Relaxed structures: amorphous Al0.8Tb0.2O0.91N0.39 on 4H-SiC

The learned potential PET-MAD made the insulator by melting and quenching. DFT then relaxed each cell, the stacks only partly.

A cell of the glass alone (Al42N21O48Tb11), relaxed in r2SCAN:
122
Lattice="11.644 -0.1027 0.1326 -0.1027 11.335 -0.1743 0.1326 -0.1743 11.4916" pbc="T T T"
Al 1.518 5.076 0.237
O 9.196 6.998 0.186
Al 1.413 8.113 0.178
Al 5.772 3.118 0.254
O 7.306 2.144 0.446
N 7.329 10.764 0.369
O 4.439 9.96 0.482
N 4.154 2.125 0.701
Al 6.171 9.44 0.787
N 11.519 4.222 0.871
O 10.172 9.75 0.865
Tb 10.949 2.038 1.152
Al 10.068 8.017 1.28
O 0.083 7.657 1.404
O 5.933 4.36 1.491
Tb 6.149 6.61 1.619
Tb 1.482 11.065 1.562
Al 7.65 0.853 1.685
N 2.565 4.945 1.734
O 2.339 8.777 1.836
Al 2.711 3.122 2.021
Al 3.955 9.462 2.28
Al 4.596 1.401 2.365
N 1.214 1.886 2.35
N 5.713 8.826 2.403
N 9.354 0.587 2.5
O 9.546 3.63 2.592
Al 11.068 4.583 2.674
O 9.091 8.504 2.687
Al 9.927 10.154 2.655
O 3.646 -0.071 2.8
O 6.314 1.212 2.889
Al 0.929 8.192 2.871
O 0.072 9.833 2.946
O 7.844 6.099 3.109
Al 5.338 4.182 3.19
Al 3.053 5.835 3.295
N 4.004 2.87 3.408
N 4.872 5.973 3.499
Al 8.325 4.414 3.593
O 10.704 6.017 3.62
O 0.481 4.03 3.873
N 1.742 7.013 4.013
Al 8.29 7.581 3.954
Al 0.855 2.286 4.104
Al 5.732 9.344 4.119
O 3.908 9.277 4.234
Al 9.422 0.786 4.304
N 6.724 3.717 4.311
O 9.504 10.366 4.47
Al 6.554 1.887 4.639
Al 1.071 5.437 4.822
O 6.743 8.055 4.766
O 10.858 1.681 4.948
O 6.037 10.869 4.912
O 2.77 4.836 5.026
Al 5.58 6.656 5.041
Tb 3.819 0.155 5.22
Al 3.441 3.122 5.341
Al 10.171 5.917 5.313
O 9.491 7.627 5.298
N 2.095 1.793 5.413
N 9.035 4.488 5.37
N 8.21 1.53 5.457
Al 10.293 9.225 5.55
O 5.071 2.018 5.797
Al 9.551 2.777 5.852
Tb 2.463 8.294 5.863
O 0.358 9.318 5.869
Al 7.304 4.413 6.012
O 4.33 7.061 6.242
O 6.561 5.931 6.298
N 11.59 5.474 6.386
Tb 7.476 10.948 6.607
O 3.092 10.254 6.711
Tb 0.511 1.285 7.038
O 9.786 10.103 7.064
O 3.699 3.928 7.217
Al 3.497 5.764 7.183
O 10.433 2.718 7.333
O 7.231 3.721 7.644
Al 11.492 4.059 7.644
Al 11.54 9.518 7.746
Al 0.174 6.669 7.814
N 2.018 6.769 7.814
O 5.559 0.027 7.922
N 7.4 9.003 7.861
O 1.195 3.137 8.023
Tb 5.586 2.254 8.154
Tb 6.055 7.168 8.206
Al 9.159 8.811 8.249
Al 4.004 10.45 8.158
N 10.76 7.968 8.275
N 0.552 11.043 8.393
Al 2.737 3.511 8.737
O 4.293 5.996 8.787
O 11.215 5.175 8.918
O 4.792 9.005 8.936
O 7.613 0.939 9.11
O 3.653 2.145 9.292
Al 7.588 4.289 9.297
O 7.864 6.049 9.402
Al 2.67 6.375 9.583
Tb 6.661 10.246 9.577
N 3.268 10.86 9.783
Al 1.385 10.852 9.933
O 8.871 9.117 10.035
O 6.19 3.491 10.077
O 8.946 3.467 10.119
O 2.506 4.562 10.132
Al 8.456 1.766 10.43
Al 8.118 7.448 10.539
Al 3.866 9.237 10.472
O 3.095 7.712 10.732
Al 3.327 1.216 10.767
Tb 10.396 5.074 10.832
O 1.093 6.407 10.827
O 9.794 0.735 11.037
N 6.504 7.826 11.165
O 1.198 9.597 11.173
O 1.554 0.938 11.251
Al 9.196 10.394 11.286

A cell of the glass alone (Al42N21O48Tb11), relaxed in r2SCAN:
122
Lattice="11.431 -0.0573 0.0409 -0.0573 11.2186 -0.0644 0.0409 -0.0644 11.6624" pbc="T T T"
O 6.605 3.814 0.026
Al 0.994 10.276 0.129
O 5.206 0.828 0.36
O 6.048 6.668 0.365
O 2.762 10.075 0.383
Al 7.623 2.191 0.738
Al 1.74 7.411 0.776
Al 4.828 7.91 0.809
Al 6.143 10.635 0.762
O 0.52 8.749 0.972
O 0.512 0.428 1.063
N 9.376 2.683 1.112
Al 6.488 5.209 1.141
Al 11.088 1.83 1.151
O 0.971 5.92 1.305
N 2.847 2.5 1.356
N 7.717 0.257 1.556
Al 4.426 1.706 1.66
N 3.341 7.27 1.69
N 5.21 9.443 1.808
Al 8.883 10.045 1.772
Tb 2.809 4.744 1.865
O 7.986 5.485 1.857
Al 10.808 5.977 2.006
Al 3.405 10.029 2.127
O 6.264 2.332 2.366
O 5.251 5.001 2.461
O 0.051 2.474 2.708
Al 0.253 9.129 2.712
O 7.9 8.868 2.773
O 3.957 0.486 2.857
Al 9.853 2.985 2.928
O 10.066 4.733 3.147
N 10.207 10.171 3.059
Al 7.41 1.016 3.198
Tb 1.717 1.093 3.151
N 1.884 9.949 3.206
Al 6.304 9.406 3.318
N 11.102 7.338 3.38
Al 5.866 3.717 3.508
Al 8.382 5.285 3.468
Tb 3.853 6.93 3.825
N 2.226 5.28 4.03
N 8.97 1.807 4.059
N 6.472 11.045 4.179
O 7.446 3.983 4.279
Al 10.04 0.264 4.377
O 4.523 3.142 4.365
Al 0.87 6.492 4.51
O 5.497 8.323 4.487
O 8.234 6.483 4.629
Tb 9.286 8.377 4.656
O 0.222 0.531 4.959
Tb 4.656 1.044 5.136
O 2.219 7.764 5.129
O 2.402 1.574 5.323
Tb 1.753 9.943 5.52
Al 8.296 2.885 5.568
O 9.01 10.695 5.695
Tb 2.876 3.891 5.753
Al 7.352 -0.05 5.883
O 3.899 10.27 5.947
Al 5.18 9.039 6.056
Al 0.804 1.507 6.342
N 7.102 1.708 6.291
Al 8.14 5.892 6.315
N 0.318 6.34 6.332
O 0.817 3.294 6.679
O 6.476 5.596 6.728
O 10.991 9.363 6.689
N 9.203 4.184 6.751
Al 2.08 6.97 6.75
O 6.548 9.903 6.756
N 9.012 7.395 6.938
O 4.472 2.37 7.1
Al 11.186 4.647 7.146
N 3.256 5.659 7.213
Al 9.916 10.701 7.276
O 10.717 1.11 7.351
Al 10.823 7.689 7.383
O 4.903 7.906 7.373
O 1.638 0.179 7.549
Al 5.054 6.098 7.591
Al 6.137 2.142 7.723
O 1.66 8.379 7.741
Tb 3.489 1.125 8.599
Al 8.658 3.922 8.57
Al 1.601 9.923 8.576
O 5.777 0.595 8.718
Al 8.601 7.268 8.693
O 6.981 3.334 8.758
O 0.214 5.186 8.863
Tb 5.735 9.481 8.852
N 9.347 10.657 9.045
O 3.294 10.117 9.195
O 8.815 5.551 9.286
N 10.337 7.723 9.336
Tb 11.285 1.315 9.436
N 5.116 5.521 9.429
O 7.131 7.795 9.408
Tb 2.639 5.736 9.527
O 9.749 3.086 9.737
O 1.976 1.953 9.829
Al 5.81 3.933 10.024
Al 10.48 5.991 9.952
N 0.561 10.29 10.037
O 4.837 2.468 10.055
Al 10.338 9.402 10.056
Al 5.88 6.921 10.289
Al 5.962 1.105 10.412
Al 8.329 10.972 10.53
Al 3.202 9.013 10.594
O 2.094 7.589 10.693
N 4.794 8.316 10.685
O 6.663 10.393 10.714
O 7.688 1.439 10.763
O 2.678 4.469 11.191
Al 2.169 2.813 11.343
Al 10.124 3.663 11.379
O 0.293 2.846 11.478
O 9.369 9.879 11.612
O 10.307 5.403 11.662

A cell of the glass alone (Al42N21O48Tb11), relaxed in r2SCAN:
122
Lattice="11.3043 0.176 -0.0864 0.176 11.7103 0.1308 -0.0864 0.1308 11.6408" pbc="T T T"
N 4.819 1.336 0.004
Al 8.993 9.181 0.037
O 9.378 2.534 0.164
Al 4.262 11.332 0.171
O 7.001 5.026 0.297
N 4.248 5.006 0.422
Al 4.189 6.803 0.394
O 0.684 11.265 0.494
Tb 9.606 0.393 0.72
O 10.426 5.17 0.664
Al 10.359 6.897 0.787
O 1.571 2.351 0.953
Al 2.945 3.883 1.154
O 2.777 7.54 1.176
O 5.559 7.696 1.292
O 8.897 7.567 1.377
Tb 1.53 9.389 1.526
Al 1.484 0.667 1.561
O 9.259 10.045 1.62
N 3.153 11.262 1.733
O 6.56 2.547 1.77
Al 4.956 1.687 1.852
O 1.71 4.867 1.931
O 0.257 7.247 2.055
Tb 5.892 4.71 2.151
Al 1.914 6.518 2.309
O 0.073 0.967 2.559
O 8.702 1.105 2.604
N 3.873 3.038 2.575
Tb 11.239 3.872 2.613
Al 8.901 8.7 2.676
Al 5.65 8.063 3.012
N 5.505 0.448 3.202
Al 7.221 1.837 3.334
Al 4.151 11.035 3.302
O 7.335 8.407 3.493
O 4.483 9.272 3.477
O 1.039 9.699 3.512
O 5.275 6.442 3.58
Al 10.099 1.176 3.676
Al 11.207 7.208 3.752
O 10.682 5.558 4.045
O 7.002 3.487 4.068
N 1.803 6.931 4.088
O 10.2 2.767 4.314
Al 3.197 3.156 4.287
N 9.949 8.544 4.257
O 1.465 3.711 4.438
Al 11.173 9.946 4.745
O 3.137 11.188 4.754
O 7.589 1.031 4.936
Al 1.92 5.393 5.047
Al 6.36 11.549 4.95
O 10.305 11.518 4.959
Al 8.182 8.597 5.084
Tb 2.765 8.88 5.107
O 3.594 4.764 5.166
Al 4.801 6.088 5.221
N 7.598 10.188 5.614
O 3.584 2.145 5.699
Al 7.11 3.832 5.767
Tb 10.824 4.07 5.94
Al 8.792 11.568 5.909
Al 3.541 0.365 6.04
O 4.166 7.466 6.094
N 5.975 5.247 6.25
O 8.318 7.392 6.301
N 0.73 9.214 6.346
O 1.088 5.618 6.54
N 5.368 11.409 6.493
O 8.436 4.708 6.6
Al 7.32 6.157 7.02
Tb 10.609 7.533 6.994
O 6.641 2.665 7.051
Tb 4.588 3.623 7.211
Al 6.797 10.633 7.268
O 0.962 2.94 7.669
N 8.452 11.651 7.731
N 2.552 11.766 7.678
Al 1.444 10.118 7.758
N 9.442 2.568 7.939
O 10.404 5.425 7.882
Al 7.811 1.701 8.021
O 3.097 9.269 8.218
Al 2.168 1.721 8.328
Al 9.072 4.341 8.262
Tb 4.437 7.4 8.33
Al 11.003 2.496 8.738
O 3.527 5.445 8.724
N 6.799 6.754 8.707
N 9.453 8.778 8.651
Tb 1.222 5.195 8.774
O 6.671 9.703 8.778
Al 3.676 10.815 8.853
N 3.661 2.578 8.971
O 0.697 7.285 8.986
Al 9.5 10.668 8.965
Al 7.748 8.278 9.104
N 0.234 10.29 9.274
O 5.125 11.6 9.406
O 6.813 1.414 9.586
Al 11.034 8.696 9.61
N 0.957 1.377 9.778
Al 4.924 1.595 9.804
O 5.681 4.147 9.79
N 8.413 4.561 9.896
O 11.134 3.836 10.044
Al 6.888 5.485 10.128
Al 6.808 11.134 10.132
Al 3.951 4.363 10.177
Al 1.18 11.369 10.418
O 4.63 7.805 10.572
O 2.918 10.891 10.569
N 8.665 10.937 10.661
O 2.266 4.127 10.784
Al 1.203 2.782 10.899
O 7.537 8.408 10.905
Al 9.717 4.222 11.069
Tb 7.077 2.966 11.307
O 10.556 8.442 11.302
Al 5.895 8.675 11.454
O 5.708 10.413 11.548

A cell of the glass alone (Al42N21O48Tb11), relaxed in r2SCAN:
122
Lattice="11.3369 -0.3832 0.095 -0.3832 11.1485 -0.0131 0.095 -0.0131 11.7739" pbc="T T T"
Al 2.872 4.568 0.027
Tb -0.098 10.091 0.046
Al 0.352 6.714 0.314
N 1.342 8.294 0.309
Tb 5.053 1.042 0.4
O 2.724 2.919 0.689
O 6.079 10.547 0.867
O 4.429 4.712 0.966
O 7.185 4.866 0.989
O 1.788 5.663 0.971
O 5.38 7.83 1.049
Al 1.085 2.351 1.129
N 3.347 10.34 1.376
O 1.032 0.592 1.564
Al 8.05 3.422 1.59
Al 4.939 9.444 1.622
N -0.113 3.67 1.714
O 10.445 6.372 1.742
Al 2.379 8.829 1.767
Tb 7.985 10.79 1.881
N 9.998 9.355 2.041
O 7.26 1.892 2.06
Al 3.527 3.384 2.28
O 4.603 2.01 2.477
Al 10.627 4.846 2.643
O 3.166 7.404 2.631
Al 9.569 7.7 2.636
O 9.922 0.904 2.726
Al 2.243 5.913 2.665
Tb 5.669 6.143 2.693
Al 11.128 -0.348 2.83
O 2.075 2.546 2.992
Tb 2.883 0.365 3.185
N 9.099 3.932 3.202
O 7.885 7.233 3.154
Al 10.319 2.478 3.306
O 3.473 4.842 3.307
Al 6.116 2.27 3.402
O 1.993 9.27 3.483
O 4.837 9.514 3.469
O 0.699 5.658 3.558
O 6.368 4.001 3.701
O 7.533 10.293 4
O 0.67 0.012 4.219
Al 3.635 8.307 4.278
O 10.125 7.483 4.369
Al 5.835 10.614 4.442
Al 1.733 2.768 4.705
Al 7.888 4.183 4.666
N 6.127 1.225 4.861
N 11.21 2.186 4.916
N 4.692 6.817 4.86
Al 8.432 7.154 4.87
Tb 0.494 9.095 5.054
O 2.747 1.399 5.235
Al 0.768 5.439 5.339
Al 3.425 5.593 5.505
O 1.863 6.856 5.582
N 2.136 4.239 5.678
N 7.722 5.715 5.687
Al 7.908 10.063 5.74
Al 11.25 0.404 5.822
O 3.229 9.133 5.85
O 9.746 10.108 5.941
O 5.982 9.755 5.962
N 8.384 3.096 6.139
O 8.082 8.339 6.204
Al 7.114 1.731 6.35
Al 10.238 2.944 6.338
N 10.624 4.863 6.501
Tb 5.929 6.81 6.693
O 0.824 11.056 6.827
O 8.076 0.277 6.942
Al 2.755 0.84 6.872
Al 4.558 9.716 6.945
Al 8.778 5.098 7.113
O 0.02 8.496 7.123
O 10.598 1.393 7.234
N 3.812 5.484 7.445
Al 9.513 8.546 7.382
Al 2.492 3.979 7.488
Al 10.962 6.354 7.633
Tb 2.642 7.641 7.628
N 4.063 -0.105 7.794
O 6.138 2.118 7.87
N 2.962 2.305 8.013
O 4.861 8.308 7.982
Al 9.445 0.387 8.063
N 9.271 6.826 8.058
O 0.855 3.696 8.438
Al 0.386 10.282 8.407
Al 4.583 1.573 8.468
O 1.014 6.411 8.5
N 9.798 9.926 8.683
O 8.506 4.517 8.796
O 1.66 9.197 9.162
Al 4.072 5.469 9.333
O 8.963 1.324 9.472
Al 1.625 2.353 9.485
Tb 7.412 2.885 9.482
Al 2.982 10.765 9.523
O 1.609 0.404 9.564
Al 0.972 5.046 9.588
O 3.335 7.041 9.888
O 4.321 1.046 10.144
N 2.691 4.4 10.052
N 5.765 5.628 10.131
Tb 8.808 6.335 10.144
O 7.573 8.37 10.138
Al 8.984 9.36 10.271
Tb 5.483 7.946 10.515
O 3.792 9.531 10.516
Al 2.464 8.379 10.569
Al 9.912 1.32 10.948
O 10.1 8.156 10.936
N 0.329 2.376 11.024
N 11.04 5.135 10.968
O 6.139 2.858 11.235
O 9.216 10.782 11.442
Al 5.938 4.567 11.627
O 9.112 2.781 11.826
Al 10.791 3.526 11.824

A cell of the glass alone (Al42N21O48Tb11), relaxed in r2SCAN:
122
Lattice="11.4046 0.2352 0.0613 0.2352 11.566 0.3836 0.0613 0.3836 11.4265" pbc="T T T"
Tb 0.206 0.66 0.311
Al 1.953 3.384 0.318
O 3.08 4.73 0.289
N 1.479 7.701 0.282
O 2.782 1.785 0.428
N 3.11 9.876 0.696
O 10.064 5.108 0.8
Al 4.399 5.731 0.805
O 11.387 10.277 0.757
O 4.539 0.238 1.063
O 9.961 2.182 1.094
Al 4.607 1.97 1.189
N 6.198 4.838 1.205
Tb 5.532 9.826 1.242
O 6.038 7.594 1.269
Al 1.445 9.356 1.475
Al 7.389 0.396 1.745
Tb 1.495 6 1.807
O 1.339 3.747 1.946
Al 6.993 6.347 1.88
N 8.674 6.991 1.876
Al 8.641 8.96 1.878
O 3.648 6.474 2.243
N 6.375 1.946 2.258
Al 9.778 5.413 2.535
O 1.241 11.065 2.532
Al 6.969 3.663 2.552
N 7.428 10.152 2.658
Al 9.618 2.252 2.811
O 8.768 0.65 2.924
O 3.825 2.075 2.872
N 8.788 3.925 3.106
O 4.551 9.32 3.141
O 1.923 8.509 3.239
O 9.79 9.119 3.201
Tb 3.402 11.212 3.218
Al 3.662 7.847 3.321
N 11.148 6.279 3.353
O 11.169 1.941 3.502
Al 5.301 1.535 3.743
Tb 1.77 2.678 3.807
O 6.523 4.535 4.082
Al 9.99 7.585 4.08
Al 9.17 10.576 4.134
Al 0.575 11.638 4.109
N 1.894 0.465 4.564
O 5.287 11.447 4.551
Al 8.27 4.758 4.819
O 4.594 7.457 4.763
Tb 6.099 9.457 4.803
O 10.788 10.872 4.911
Al 0.438 5.739 5.02
N 8.724 6.511 4.96
O 2.003 6.615 5.027
Al 1.272 8.315 5.023
O 0.608 3.936 5.081
O 5.282 2.419 5.262
Al 5.457 4.176 5.437
N 10.987 8.009 5.59
O 8.298 10.065 5.632
O 3.864 4.745 5.8
Al 3.597 6.464 5.759
O 9.082 3.82 6.117
Al 10.849 3.849 6.449
N 1.919 9.325 6.437
Al 9.66 6.867 6.526
Al 2.347 11.216 6.534
Al 4.978 1.451 6.732
O 11.101 5.678 6.744
O 6.32 4.854 6.764
O 3.608 0.312 6.894
O 9.599 0.702 6.94
O 6.338 0.403 6.957
Tb 10.793 10.084 6.971
O 6.122 9.159 7.061
Al 7.792 9.562 7.299
O 3.611 6.932 7.44
Al 7.964 0.589 7.62
O 9.015 8.26 7.571
O 0.966 11.476 7.797
Al 2.477 8.231 7.897
O 5.077 2.729 7.955
N 11.439 3.039 7.974
Al 10.748 1.315 8.137
Tb 7.799 4.111 8.159
Tb 4.46 4.97 8.197
O 9.166 5.886 8.208
Tb 5.094 10.447 8.626
O 7.806 1.959 8.674
O 1.286 7.17 8.765
N 8.332 10.502 8.803
Tb 11.423 5.54 8.968
Al 8.929 7.377 9.112
O 2.967 3.391 9.246
N 2.99 9.461 9.216
Al 1.363 2.539 9.259
Al 1.662 10.785 9.329
O 6.156 5.056 9.526
Al 4.457 2.374 9.562
O 11.538 9.909 9.583
O 4.426 0.652 9.755
N 1.641 0.767 9.902
N 10.106 0.909 9.92
N 10.389 7.313 10.197
Al 0.541 8.015 10.165
Al 8.518 1.83 10.288
O 7.773 7.211 10.487
N 6.151 9.7 10.532
Al 7.741 10.568 10.514
N 0.488 3.59 10.621
N 8.42 3.686 10.637
Al 10.426 10.689 10.774
O 4.47 7.373 10.878
Al 6.175 7.955 10.862
Al 3.184 0.439 11.011
O 5.325 3.011 11.044
Al 6.67 4.252 11
Al 3.147 8.755 10.958
O 7.563 0.61 11.295
Al 10.108 3.915 11.415
Al 9.304 6.956 11.58
O 9.023 9.772 11.551

A cell of the glass alone (Al42N21O48Tb11), relaxed in r2SCAN:
122
Lattice="11.3665 -0.0678 0.14 -0.0678 11.4079 -0.2759 0.14 -0.2759 11.6944" pbc="T T T"
N 8.57 2.387 0.12
O 1.39 9.95 0.139
Al 2.857 10.958 0.149
O 2.907 1.356 0.209
O 5.368 2.713 0.461
Al 7.657 8.928 0.829
O 11.183 7.203 0.948
Tb 2.024 7.548 0.933
N 5.886 8.346 0.942
Al 10.249 2.387 1.049
Al 7.058 2.481 1.076
O 10.809 4.062 1.314
Al 4.624 1.334 1.414
Tb 10.878 10.918 1.363
O 8.396 10.488 1.492
N 4.102 10.955 1.462
Tb 3.583 4.164 1.589
Tb 6.861 6.077 1.731
O 6.383 1.046 1.871
O 1.843 5.497 1.918
Al 4.814 9.293 2.079
N 8.452 7.835 2.156
O 7.204 3.714 2.3
Al 10.236 7.555 2.357
Al 0.32 4.915 2.467
N 4.783 5.608 2.617
N 10.544 1.483 2.671
N 3.115 8.607 2.693
Al 7.281 -0.093 2.843
N 3.612 2.121 2.985
N 1.413 11.248 2.956
O 11.304 8.762 3.099
Al 3.237 0.231 3.155
O 10.53 6.08 3.404
Al 1.577 9.494 3.358
N 6.308 9.852 3.377
Al 7.764 8.704 3.624
Al 7.306 2.976 3.866
O 0.211 3.988 3.983
Al 9.508 1.753 4.108
N 7.771 1.14 4.179
Tb 0.938 1.796 4.173
Al 5.473 5.097 4.19
O 7.056 5.942 4.235
O 8.918 3.452 4.374
O 4.274 0.179 4.62
O 5.749 3.304 4.607
Al 10.048 4.733 4.58
Tb 3.341 7.302 4.62
Al 4.483 1.989 4.655
Al 5.333 10.325 4.887
O 1.709 8.917 5.04
N 8.651 8.422 5.176
Tb 11.11 7.68 5.34
O 10.47 1.424 5.533
O 4.275 5.388 5.453
O 1.457 6.341 5.572
Al 7.883 6.738 5.6
O 4.717 8.853 5.625
O 9.415 5.731 5.86
Al 7.563 0.837 5.989
O 6.156 11.2 6.143
O 3.959 2.284 6.342
O 10.829 10.021 6.448
O 1.281 0.886 6.637
Al 4.055 4.091 6.601
Al 9.065 9.566 6.581
O 2.24 3.809 6.678
O 6.708 7.034 6.796
O 8.775 -0.093 6.865
Tb 1.664 10.053 6.907
Al 10.576 0.428 7.01
O 7.236 2.231 6.981
Al 1.403 5.33 6.976
Al 2.293 2.148 7.344
O 10.66 7.221 7.376
Al 5.057 9.104 7.396
O 3.734 10.338 7.577
O 5.41 4.525 7.685
O 11.26 4.608 7.805
Al 9.782 5.687 7.774
Al 5.697 6.309 7.95
Al 7.043 3.655 7.997
O 8.24 4.909 8.126
O 4.33 7.564 8.056
O 9.028 8.991 8.238
O 2.518 5.692 8.328
N 1.292 8.471 8.606
Tb 6.491 0.613 8.652
N 6.151 9.67 8.746
O 10.493 0.792 8.802
Al 2.711 7.387 8.887
Al 10.564 8.151 8.915
N 1.56 2.366 9.114
Al 3.614 11.073 9.143
Al 0.271 3.744 9.163
O 1.705 11.075 9.287
Al 7.844 9.546 9.399
N 4.405 1.345 9.505
O 9.709 6.579 9.523
N 6.916 2.871 9.646
O 6.337 6.495 9.551
Al 0.538 0.935 9.727
O 10.051 3.509 9.994
O 8.135 -0.161 10.08
Al 2.732 5.192 10.136
Al 7.983 6.476 10.14
Al 1.055 9.527 10.088
O 1.002 4.86 10.321
O 10.708 9.255 10.34
Al 2.944 2.166 10.398
Al 5.278 2.855 10.389
Tb 5.235 8.195 10.516
O 3.769 9.948 10.452
Al 9.435 0.864 10.565
Al 8.351 3.537 10.601
N 3.17 6.931 10.648
O 7.937 8.316 10.74
N 3.713 3.807 10.789
Tb 10.475 5.374 11.417
N 11.065 0.807 11.508
N 8.151 5.196 11.452
